Relaxed structures from a DFT study of the Σ57 (445)[1-10] symmetric tilt grain boundary in CsCl-type RuAl

They can include metastable forms and reference structures, such as a clean host or a free molecule. Learned potentials proposed many of the starting structures, and made any amorphous part.

One form of the boundary (66 Al and 66 Ru atoms), relaxed in r2SCAN:
132
Lattice="4.2186 0 0 2.1093 15.925 0 0 0 26.73" pbc="T T T"
Ru 2.109 13.375 0.161
Al 2.109 3.634 0.33
Ru 4.219 9.752 0.532
Al 2.109 15.901 0.721
Ru 2.109 6.139 0.892
Al 4.219 12.245 1.114
Ru 4.219 2.503 1.276
Al 2.109 8.652 1.544
Ru 4.219 14.779 1.695
Al 4.219 5.02 1.917
Ru 2.109 11.132 2.15
Al 2.109 1.383 2.313
Ru 4.219 7.524 2.457
Al 2.109 13.659 2.652
Ru 2.109 3.915 2.903
Al 4.219 10.034 3.162
Ru 4.219 0.263 3.295
Al 2.109 6.413 3.457
Al 4.219 2.774 3.724
Ru 4.219 12.529 3.681
Ru 2.109 8.927 4.16
Al 4.219 15.113 4.245
Ru 4.219 5.321 4.6
Al 2.109 11.354 4.779
Al 4.219 7.833 4.89
Ru 2.109 1.693 4.953
Ru 2.109 13.938 5.142
Al 2.109 4.281 5.436
Al 4.219 0.495 5.821
Ru 2.109 6.79 6.14
Ru 4.219 10.229 6.05
Al 4.219 12.809 6.107
Ru 4.219 3.054 6.242
Ru 4.219 7.972 7.321
Al 2.109 2.011 7.401
Al 4.219 5.443 7.415
Ru 2.109 11.78 7.391
Al 2.109 14.197 7.393
Ru 4.219 15.417 7.419
Al 2.109 9.35 7.876
Ru 4.219 3.067 8.558
Ru 2.109 6.8 8.625
Al 4.219 12.862 8.701
Ru 4.219 10.348 8.909
Al 4.219 0.521 8.975
Al 2.109 4.294 9.371
Ru 2.109 13.989 9.65
Al 4.219 7.888 9.814
Ru 2.109 1.724 9.852
Al 2.109 11.432 10.071
Ru 4.219 5.361 10.181
Ru 2.109 8.973 10.635
Al 4.219 15.148 10.562
Al 4.219 2.817 11.078
Ru 4.219 12.575 11.135
Al 2.109 6.454 11.312
Ru 4.219 0.305 11.511
Al 4.219 10.068 11.642
Ru 2.109 3.955 11.902
Al 2.109 13.705 12.148
Ru 4.219 7.556 12.301
Al 2.109 1.426 12.495
Ru 2.109 11.173 12.672
Al 4.219 5.062 12.884
Ru 4.219 14.827 13.116
Al 2.109 8.679 13.236
Ru 4.219 2.55 13.526
Al 4.219 12.291 13.695
Ru 2.109 6.173 13.897
Al 4.219 0.024 14.086
Ru 4.219 9.786 14.257
Al 2.109 3.68 14.479
Ru 2.109 13.422 14.641
Al 4.219 7.273 14.909
Ru 2.109 1.146 15.06
Al 2.109 10.905 15.282
Ru 4.219 4.793 15.515
Al 4.219 14.543 15.678
Ru 2.109 8.401 15.822
Al 4.219 2.266 16.017
Ru 4.219 12.01 16.268
Al 2.109 5.891 16.527
Ru 2.109 15.662 16.66
Al 4.219 9.512 16.822
Ru 2.109 3.396 17.046
Al 2.109 13.151 17.089
Ru 4.219 6.998 17.525
Al 2.109 0.812 17.61
Ru 2.109 10.604 17.965
Al 4.219 4.571 18.144
Al 2.109 8.092 18.255
Ru 4.219 14.232 18.318
Ru 4.219 1.987 18.507
Al 4.219 11.644 18.801
Al 2.109 15.43 19.186
Ru 2.109 5.696 19.415
Al 2.109 3.116 19.472
Ru 4.219 9.135 19.505
Ru 2.109 12.871 19.607
Ru 2.109 7.953 20.686
Ru 2.109 0.508 20.784
Al 4.219 1.728 20.758
Ru 4.219 4.145 20.756
Al 2.109 10.482 20.78
Al 4.219 13.914 20.766
Al 4.219 6.575 21.241
Ru 2.109 12.858 21.923
Ru 4.219 9.125 21.99
Al 2.109 3.063 22.066
Ru 2.109 5.577 22.274
Al 2.109 15.404 22.34
Al 4.219 11.631 22.736
Ru 4.219 1.936 23.015
Al 2.109 8.037 23.179
Ru 4.219 14.201 23.217
Al 4.219 4.493 23.436
Ru 2.109 10.564 23.546
Al 2.109 0.777 23.927
Ru 4.219 6.952 24
Al 2.109 13.108 24.443
Ru 2.109 3.35 24.5
Al 4.219 9.471 24.677
Ru 2.109 15.62 24.876
Al 2.109 5.857 25.007
Ru 4.219 11.97 25.267
Al 4.219 2.22 25.513
Ru 2.109 8.369 25.666
Al 4.219 14.499 25.86
Ru 4.219 4.752 26.037
Al 2.109 10.863 26.249
Ru 2.109 1.098 26.481
Al 4.219 7.246 26.601

One form of the boundary (66 Al and 66 Ru atoms), relaxed in r2SCAN:
132
Lattice="4.2186 0 0 2.1093 15.925 0 0 0 26.6989" pbc="T T T"
Al 1.055 5.441 0.16
Ru 3.164 11.617 0.356
Al 3.164 1.806 0.554
Ru 1.055 7.963 0.737
Al 3.164 14.119 0.92
Ru 3.164 4.308 1.119
Al 5.273 10.484 1.314
Ru 1.055 0.702 1.537
Al 3.164 6.85 1.75
Ru 5.273 13.006 1.913
Al 1.055 3.186 2.17
Ru 3.164 9.363 2.314
Al 5.273 15.508 2.505
Ru 1.055 5.704 2.658
Al 3.164 11.915 2.937
Ru 3.164 2.081 3.178
Al 5.273 8.235 3.31
Ru 3.164 14.424 3.526
Al 3.164 4.584 3.635
Ru 5.273 10.754 3.813
Al 1.055 1.004 4.136
Ru 3.164 7.153 4.345
Al 5.273 13.277 4.511
Ru 1.055 3.476 4.853
Al 3.164 9.634 4.858
Al 1.055 6.029 5.033
Ru 5.273 15.792 5.103
Ru 3.164 12.17 5.508
Al 3.164 2.361 5.77
Ru 5.273 8.521 6.023
Al 3.164 14.597 6.058
Ru 3.164 4.992 6.217
Al 5.273 11.057 6.181
Ru 1.055 1.229 7.412
Al 1.055 3.691 7.412
Ru 1.055 6.209 7.412
Al 3.164 7.687 7.412
Ru 3.164 10.158 7.412
Ru 5.273 13.429 7.412
Al 5.273 15.901 7.412
Ru 3.164 4.992 8.607
Al 5.273 11.057 8.642
Ru 5.273 8.521 8.801
Al 3.164 14.597 8.765
Al 3.164 2.361 9.054
Ru 3.164 12.17 9.316
Ru 5.273 15.792 9.721
Al 1.055 6.029 9.791
Ru 1.055 3.476 9.97
Al 3.164 9.634 9.966
Al 5.273 13.277 10.313
Ru 3.164 7.153 10.478
Al 1.055 1.004 10.688
Ru 5.273 10.754 11.011
Al 3.164 4.584 11.188
Ru 3.164 14.424 11.298
Al 5.273 8.235 11.514
Ru 3.164 2.081 11.646
Al 3.164 11.915 11.886
Ru 1.055 5.704 12.165
Al 5.273 15.508 12.318
Ru 3.164 9.363 12.51
Al 1.055 3.186 12.653
Ru 5.273 13.006 12.91
Al 3.164 6.85 13.074
Ru 1.055 0.702 13.286
Al 5.273 10.484 13.509
Ru 3.164 4.308 13.705
Al 3.164 14.119 13.903
Ru 1.055 7.963 14.086
Al 3.164 1.806 14.27
Ru 3.164 11.617 14.468
Al 1.055 5.441 14.664
Ru 5.273 15.224 14.886
Al 3.164 9.075 15.099
Ru 1.055 2.919 15.263
Al 5.273 12.739 15.52
Ru 3.164 6.562 15.663
Al 1.055 0.417 15.854
Ru 5.273 10.221 16.008
Al 3.164 4.01 16.286
Ru 3.164 13.844 16.527
Al 1.055 7.691 16.659
Ru 3.164 1.501 16.875
Al 3.164 11.341 16.985
Ru 1.055 5.171 17.162
Al 5.273 14.921 17.485
Ru 3.164 8.772 17.695
Al 1.055 2.648 17.86
Al 3.164 6.292 18.207
Ru 5.273 12.449 18.203
Al 5.273 9.896 18.382
Ru 1.055 0.133 18.452
Ru 3.164 3.755 18.857
Al 3.164 13.564 19.119
Al 3.164 1.328 19.408
Ru 1.055 7.404 19.372
Al 1.055 4.868 19.531
Ru 3.164 10.933 19.566
Al 1.055 0.024 20.761
Ru 1.055 2.496 20.761
Ru 3.164 5.767 20.761
Al 3.164 8.238 20.761
Ru 5.273 9.716 20.761
Al 5.273 12.234 20.761
Ru 5.273 14.696 20.761
Al 1.055 4.868 21.992
Ru 3.164 10.933 21.956
Al 3.164 1.328 22.115
Ru 1.055 7.404 22.15
Al 3.164 13.564 22.403
Ru 3.164 3.755 22.665
Ru 1.055 0.133 23.07
Al 5.273 9.896 23.14
Al 3.164 6.292 23.315
Ru 5.273 12.449 23.32
Al 1.055 2.648 23.662
Ru 3.164 8.772 23.828
Al 5.273 14.921 24.037
Ru 1.055 5.171 24.36
Al 3.164 11.341 24.537
Ru 3.164 1.501 24.647
Al 1.055 7.691 24.863
Ru 3.164 13.844 24.995
Al 3.164 4.01 25.236
Ru 5.273 10.221 25.515
Al 1.055 0.417 25.668
Ru 3.164 6.562 25.859
Al 5.273 12.739 26.003
Ru 1.055 2.919 26.26
Al 3.164 9.075 26.423
Ru 5.273 15.224 26.636

One form of the boundary (66 Al and 66 Ru atoms), relaxed in r2SCAN:
132
Lattice="4.2186 0 0 2.1093 15.925 0 0 0 26.7632" pbc="T T T"
Ru 5.273 15.176 0.101
Al 1.055 5.413 0.233
Ru 3.164 11.587 0.473
Al 3.164 1.768 0.67
Ru 1.055 7.933 0.869
Al 3.164 14.06 1.083
Ru 3.164 4.282 1.224
Al 5.273 10.445 1.342
Ru 1.055 0.66 1.661
Al 3.164 6.84 1.863
Ru 5.273 12.935 2.17
Al 1.055 3.148 2.269
Ru 3.164 9.375 2.503
Ru 1.055 5.663 2.748
Al 5.273 15.481 2.659
Al 3.164 11.908 3.028
Ru 3.164 2.063 3.287
Al 5.273 8.147 3.428
Al 3.164 4.549 3.739
Ru 3.164 14.403 3.71
Ru 5.273 10.705 3.89
Al 1.055 1.011 4.225
Ru 3.164 7.102 4.466
Al 5.273 13.321 4.77
Ru 1.055 3.453 4.961
Al 3.164 9.545 5.022
Al 1.055 5.964 5.115
Ru 5.273 15.828 5.266
Al 3.164 2.393 5.878
Ru 5.273 11.076 6.147
Ru 5.273 8.427 6.247
Al 3.164 14.847 6.183
Ru 3.164 4.943 6.331
Al 3.164 12.321 6.923
Ru 1.055 1.293 7.54
Ru 1.055 6.199 7.475
Ru 3.164 9.94 7.47
Al 3.164 0.134 7.584
Al 1.055 3.725 7.569
Ru 5.273 13.607 7.584
Al 3.164 7.552 8.002
Ru 3.164 5.017 8.738
Al 5.273 11.09 8.659
Al 3.164 14.679 8.945
Ru 5.273 8.564 9.004
Al 3.164 2.416 9.249
Ru 3.164 12.215 9.449
Al 1.055 6.088 9.89
Ru 5.273 15.844 9.881
Ru 1.055 3.519 10.133
Al 3.164 9.685 10.088
Al 5.273 13.316 10.459
Ru 3.164 7.196 10.684
Al 1.055 1.051 10.897
Ru 5.273 10.793 11.095
Al 3.164 4.626 11.325
Ru 3.164 14.457 11.451
Al 5.273 8.28 11.682
Ru 3.164 2.13 11.829
Al 3.164 11.936 12.035
Ru 1.055 5.74 12.278
Al 5.273 15.556 12.485
Ru 3.164 9.393 12.659
Al 1.055 3.228 12.851
Ru 5.273 13.043 13.055
Al 3.164 6.872 13.266
Ru 1.055 0.749 13.482
Al 5.273 10.512 13.615
Ru 3.164 4.338 13.855
Al 3.164 14.157 14.052
Ru 5.273 7.992 14.251
Al 3.164 1.865 14.465
Ru 3.164 11.643 14.605
Al 1.055 5.48 14.724
Ru 5.273 15.265 15.043
Al 3.164 9.085 15.244
Ru 1.055 2.99 15.551
Al 5.273 12.777 15.651
Ru 3.164 6.55 15.885
Al 1.055 0.444 16.04
Ru 5.273 10.262 16.13
Al 3.164 4.017 16.41
Ru 3.164 13.862 16.668
Al 1.055 7.778 16.809
Ru 3.164 1.522 17.091
Al 3.164 11.376 17.12
Ru 1.055 5.22 17.271
Al 5.273 14.915 17.607
Ru 3.164 8.823 17.847
Al 1.055 2.604 18.152
Ru 5.273 12.472 18.343
Al 3.164 6.38 18.403
Al 5.273 9.961 18.497
Ru 1.055 0.097 18.648
Al 3.164 13.532 19.259
Ru 1.055 4.849 19.529
Al 3.164 1.078 19.565
Ru 1.055 7.498 19.629
Ru 3.164 10.982 19.712
Al 3.164 3.604 20.304
Ru 3.164 5.985 20.851
Ru 5.273 9.726 20.857
Ru 5.273 14.632 20.922
Ru 1.055 2.318 20.965
Al 5.273 12.2 20.951
Al 3.164 15.791 20.965
Al 3.164 8.373 21.384
Al 1.055 4.835 22.041
Ru 3.164 10.908 22.12
Al 3.164 1.246 22.327
Ru 1.055 7.361 22.385
Al 3.164 13.509 22.63
Ru 3.164 3.71 22.83
Ru 1.055 0.081 23.263
Al 5.273 9.837 23.272
Al 3.164 6.24 23.469
Ru 5.273 12.406 23.515
Al 1.055 2.609 23.841
Ru 3.164 8.729 24.065
Al 5.273 14.874 24.279
Ru 1.055 5.132 24.477
Al 3.164 11.299 24.706
Ru 3.164 1.468 24.832
Al 1.055 7.645 25.063
Ru 3.164 13.795 25.21
Al 3.164 3.989 25.417
Ru 5.273 10.185 25.66
Al 1.055 0.369 25.866
Ru 3.164 6.532 26.04
Al 5.273 12.697 26.232
Ru 1.055 2.882 26.436
Al 3.164 9.053 26.648

The cleaved cell (66 Al and 66 Ru atoms, net moment 6 μB), relaxed in r2SCAN:
132
Lattice="4.2186 0 0 2.1093 15.925 0 0 0 39.73" pbc="T T F"
Ru 4.219 10.575 6.764
Al 2.11 14.159 7.126
Ru 4.219 8.132 7.374
Al 2.11 1.98 7.547
Ru 2.11 11.655 7.553
Al 4.219 5.569 7.874
Ru 4.219 15.377 7.897
Al 2.11 9.243 8.198
Ru 4.219 3.075 8.334
Al 4.219 12.888 8.575
Ru 2.11 6.799 8.665
Al 4.219 0.553 8.975
Ru 4.219 10.357 9.193
Al 2.11 4.243 9.357
Ru 2.11 13.958 9.558
Al 4.219 7.825 9.872
Ru 2.11 1.685 9.978
Al 2.11 11.469 10.214
Ru 4.219 5.317 10.348
Al 4.219 15.095 10.521
Ru 2.11 8.973 10.762
Al 4.219 2.811 10.915
Ru 4.219 12.557 11.124
Al 2.11 6.442 11.311
Ru 4.219 0.289 11.511
Al 4.219 10.054 11.822
Ru 2.11 3.927 11.921
Al 2.11 13.694 12.103
Ru 4.219 7.533 12.374
Al 2.11 1.399 12.518
Ru 2.11 11.176 12.761
Al 4.219 5.033 12.939
Ru 4.219 14.808 13.11
Al 2.11 8.666 13.33
Ru 4.219 2.533 13.489
Al 4.219 12.289 13.719
Ru 2.11 6.156 13.931
Al 4.219 0.015 14.085
Ru 4.219 9.777 14.348
Al 2.11 3.653 14.493
Ru 2.11 13.42 14.646
Al 4.219 7.257 14.971
Ru 2.11 1.132 15.07
Al 2.11 10.899 15.349
Ru 4.219 4.769 15.537
Al 4.219 14.532 15.688
Ru 2.11 8.385 15.882
Al 4.219 2.253 16.01
Ru 4.219 12.01 16.306
Al 2.11 5.873 16.556
Ru 2.11 15.66 16.666
Al 4.219 9.499 16.885
Ru 2.11 3.375 17.058
Al 2.11 13.155 17.105
Al 2.11 0.801 17.623
Ru 4.219 6.969 17.573
Ru 2.11 10.598 18.012
Al 4.219 4.546 18.167
Al 2.11 8.075 18.293
Ru 4.219 14.233 18.34
Ru 4.219 1.975 18.525
Al 4.219 11.642 18.837
Al 2.11 15.428 19.202
Ru 2.11 5.674 19.446
Al 2.11 3.095 19.491
Ru 4.219 9.123 19.546
Ru 2.11 12.872 19.629
Ru 2.11 7.949 20.71
Ru 2.11 0.507 20.806
Al 4.219 1.722 20.785
Ru 4.219 4.14 20.778
Al 2.11 10.483 20.811
Al 4.219 13.916 20.793
Al 4.219 6.575 21.247
Ru 2.11 12.863 21.946
Ru 4.219 9.131 22.022
Al 2.11 3.056 22.09
Ru 2.11 5.575 22.285
Al 2.11 15.409 22.378
Al 4.219 11.647 22.759
Ru 4.219 1.941 23.049
Al 2.11 8.04 23.193
Ru 4.219 14.216 23.248
Al 4.219 4.492 23.452
Ru 2.11 10.577 23.559
Al 2.11 0.783 23.969
Ru 4.219 6.953 23.999
Ru 2.11 3.35 24.528
Al 2.11 13.123 24.471
Al 4.219 9.478 24.692
Ru 2.11 15.628 24.915
Al 2.11 5.864 25.017
Ru 4.219 11.981 25.283
Al 4.219 2.218 25.567
Ru 2.11 8.377 25.662
Al 4.219 14.501 25.903
Ru 4.219 4.749 26.049
Al 2.11 10.876 26.256
Ru 2.11 1.09 26.53
Al 4.219 7.255 26.611
Ru 2.11 13.391 26.925
Al 2.11 3.624 27.079
Ru 4.219 9.763 27.26
Al 2.11 15.907 27.508
Ru 2.11 6.134 27.612
Al 4.219 12.264 27.875
Ru 4.219 2.512 28.078
Al 2.11 8.653 28.231
Ru 4.219 14.792 28.477
Al 4.219 5.038 28.655
Ru 2.11 11.144 28.867
Al 2.11 1.384 29.108
Ru 4.219 7.547 29.21
Al 2.11 13.677 29.44
Ru 2.11 3.915 29.646
Al 4.219 10.065 29.834
Ru 4.219 0.283 30.097
Al 2.11 6.394 30.09
Al 4.219 2.823 30.531
Ru 4.219 12.559 30.467
Ru 2.11 8.891 30.846
Al 4.219 15.145 31.012
Ru 4.219 5.385 31.374
Al 2.11 11.394 31.357
Al 4.219 7.946 31.749
Ru 2.11 1.752 31.782
Ru 2.11 13.869 31.981
Al 2.11 4.229 32.175
Ru 2.11 6.763 32.538
Al 4.219 0.33 32.63
Ru 4.219 2.876 32.962
Al 4.219 13.267 32.966

The cleaved cell (66 Al and 66 Ru atoms, net moment 5.9 μB), relaxed in r2SCAN:
132
Lattice="4.2186 0 0 2.1093 15.925 0 0 0 39.73" pbc="T T F"
Ru 4.219 3.039 6.61
Al 4.219 12.788 6.706
Al 4.219 0.476 6.966
Ru 4.219 10.307 7.235
Al 2.11 4.387 7.347
Ru 2.11 13.923 7.478
Ru 2.11 1.841 7.739
Al 4.219 7.79 7.812
Al 2.11 11.469 8.162
Ru 4.219 5.297 8.275
Al 4.219 15.129 8.454
Ru 2.11 9.004 8.627
Al 4.219 2.808 9.039
Ru 4.219 12.584 9.161
Al 2.11 6.484 9.296
Ru 4.219 0.296 9.438
Al 4.219 10.069 9.73
Ru 2.11 3.96 9.896
Al 2.11 13.717 10.05
Ru 4.219 7.547 10.294
Al 2.11 1.429 10.415
Ru 2.11 11.19 10.705
Al 4.219 5.055 10.904
Ru 4.219 14.841 11.022
Al 2.11 8.675 11.231
Ru 4.219 2.532 11.471
Al 4.219 12.311 11.692
Ru 2.11 6.169 11.878
Al 4.219 0.009 12.028
Ru 4.219 9.787 12.27
Al 2.11 3.666 12.449
Ru 2.11 13.419 12.598
Al 4.219 7.263 12.906
Ru 2.11 1.132 13.006
Al 2.11 10.907 13.29
Ru 4.219 4.777 13.501
Al 4.219 14.536 13.615
Ru 2.11 8.398 13.813
Al 4.219 2.255 13.97
Ru 4.219 12.011 14.257
Al 2.11 5.886 14.504
Ru 2.11 15.661 14.61
Al 4.219 9.506 14.819
Ru 2.11 3.387 15.015
Al 2.11 13.161 15.055
Ru 4.219 6.986 15.515
Al 2.11 0.807 15.565
Ru 2.11 10.604 15.955
Al 4.219 4.56 16.123
Al 2.11 8.086 16.236
Ru 4.219 14.239 16.277
Ru 4.219 1.98 16.47
Al 4.219 11.646 16.786
Al 2.11 15.425 17.143
Al 2.11 3.103 17.441
Ru 2.11 5.687 17.389
Ru 4.219 9.128 17.486
Ru 2.11 12.867 17.578
Al 4.219 1.717 18.727
Ru 4.219 4.134 18.727
Ru 2.11 7.949 18.663
Al 4.219 13.912 18.727
Ru 2.11 0.502 18.75
Al 2.11 10.48 18.761
Al 4.219 6.566 19.191
Ru 2.11 12.86 19.895
Al 2.11 3.055 20.036
Ru 4.219 9.121 19.966
Ru 2.11 5.571 20.237
Al 2.11 15.406 20.316
Al 4.219 11.634 20.703
Ru 4.219 1.938 20.989
Al 2.11 8.036 21.146
Ru 4.219 14.204 21.183
Al 4.219 4.49 21.404
Ru 2.11 10.568 21.512
Al 2.11 0.775 21.895
Ru 4.219 6.949 21.959
Al 2.11 13.119 22.418
Ru 2.11 3.346 22.471
Al 4.219 9.473 22.644
Ru 2.11 15.628 22.854
Al 2.11 5.854 22.967
Ru 4.219 11.98 23.231
Al 4.219 2.225 23.505
Ru 2.11 8.369 23.618
Al 4.219 14.5 23.828
Ru 4.219 4.751 24.004
Al 2.11 10.867 24.194
Ru 2.11 1.098 24.449
Al 4.219 7.251 24.559
Ru 2.11 13.387 24.875
Al 2.11 3.623 25.024
Ru 4.219 9.76 25.219
Al 2.11 15.911 25.425
Ru 2.11 6.131 25.569
Al 4.219 12.257 25.809
Ru 4.219 2.507 26.024
Al 2.11 8.644 26.198
Ru 4.219 14.781 26.403
Al 4.219 5.021 26.599
Ru 2.11 11.141 26.802
Al 2.11 1.377 26.993
Ru 4.219 7.531 27.146
Al 2.11 13.673 27.403
Ru 2.11 3.895 27.582
Al 4.219 10.043 27.837
Ru 4.219 0.265 27.986
Al 2.11 6.403 28.121
Ru 4.219 12.555 28.376
Al 4.219 2.796 28.592
Ru 2.11 8.92 28.791
Al 4.219 15.075 28.979
Ru 4.219 5.308 29.208
Al 2.11 11.431 29.354
Ru 2.11 1.653 29.533
Al 4.219 7.816 29.656
Ru 2.11 13.954 29.92
Al 2.11 4.168 30.138
Al 4.219 0.529 30.512
Ru 4.219 10.348 30.491
Ru 2.11 6.666 30.764
Al 4.219 12.861 30.91
Ru 4.219 3.031 31.166
Al 2.11 9.28 31.344
Ru 4.219 15.361 31.589
Al 4.219 5.499 31.766
Ru 2.11 11.781 31.867
Al 2.11 1.971 31.979
Ru 4.219 7.998 32.184
Al 2.11 14.209 32.37
Ru 2.11 7.287 33.12
